Relaxed crystal structures

Sr3AlSb3 (Cmce), relaxed in r2SCAN+rVV10:
{"group": "Cmce", "cell": {"a": 20.419, "b": 6.906, "c": 13.525}, "sites": [["Sr", "8f", 0, 0.1888, 0.1466], ["Sr", "16g", 0.1758, 0.1968, 0.8702], ["Al", "8d", 0.4138, 0, 0], ["Sb", "8f", 0, 0.2126, 0.3929], ["Sb", "16g", 0.1605, 0.2114, 0.6223]]}

Rb6AlSb3 (P21/m), relaxed in r2SCAN+rVV10:
{"group": "P2_1/m", "cell": {"a": 10.561, "b": 6.207, "c": 12.325, "beta": 100.74}, "sites": [["Rb", "2e", 0.0408, 0.25, 0.0765], ["Rb", "2e", 0.0518, 0.25, 0.4517], ["Rb", "2e", 0.3669, 0.25, 0.9799], ["Rb", "2e", 0.3802, 0.25, 0.328], ["Rb", "2e", 0.4049, 0.25, 0.6334], ["Rb", "2e", 0.7467, 0.25, 0.216], ["Al", "2e", 0.8232, 0.25, 0.7196], ["Sb", "2e", 0.0737, 0.25, 0.7711], ["Sb", "2e", 0.6796, 0.25, 0.8765], ["Sb", "2e", 0.7114, 0.25, 0.5117]]}

Na7Al2Sb5 (P21/m), relaxed in r2SCAN+rVV10:
{"group": "P2_1/m", "cell": {"a": 7.67, "b": 13.512, "c": 8.141, "beta": 118.08}, "sites": [["Na", "2e", 0.0609, 0.25, 0.2617], ["Na", "2e", 0.2702, 0.25, 0.8582], ["Na", "2e", 0.5995, 0.25, 0.4061], ["Na", "4f", 0.3081, 0.5763, 0.8826], ["Na", "4f", 0.3906, 0.0747, 0.5842], ["Al", "4f", 0.0877, 0.589, 0.1603], ["Sb", "2e", 0.6952, 0.25, 0.8396], ["Sb", "4f", 0.0294, 0.6023, 0.4634], ["Sb", "4f", 0.2776, 0.0796, 0.1517]]}

Ca5Al2Sb6 (Pbam), relaxed in r2SCAN+rVV10:
{"group": "Pbam", "cell": {"a": 12.033, "b": 14.018, "c": 4.456}, "sites": [["Ca", "2a", 0, 0, 0], ["Ca", "4g", 0.0922, 0.2477, 0], ["Ca", "4g", 0.1742, 0.513, 0], ["Al", "4h", 0.169, 0.7117, 0.5], ["Sb", "4g", 0.1612, 0.8212, 0], ["Sb", "4h", 0.0241, 0.4002, 0.5], ["Sb", "4h", 0.1562, 0.0939, 0.5]]}

Ca3AlSb3 (Pnma), relaxed in r2SCAN+rVV10:
{"group": "Pnma", "cell": {"a": 12.852, "b": 4.486, "c": 14.225}, "sites": [["Ca", "4c", 0.2723, 0.25, 0.2797], ["Ca", "4c", 0.5597, 0.25, 0.389], ["Ca", "4c", 0.3491, 0.25, 0.9956], ["Al", "4c", 0.5668, 0.25, 0.7971], ["Sb", "4c", 0.6128, 0.25, 0.6102], ["Sb", "4c", 0.7557, 0.25, 0.8805], ["Sb", "4c", 0.0402, 0.25, 0.3509]]}
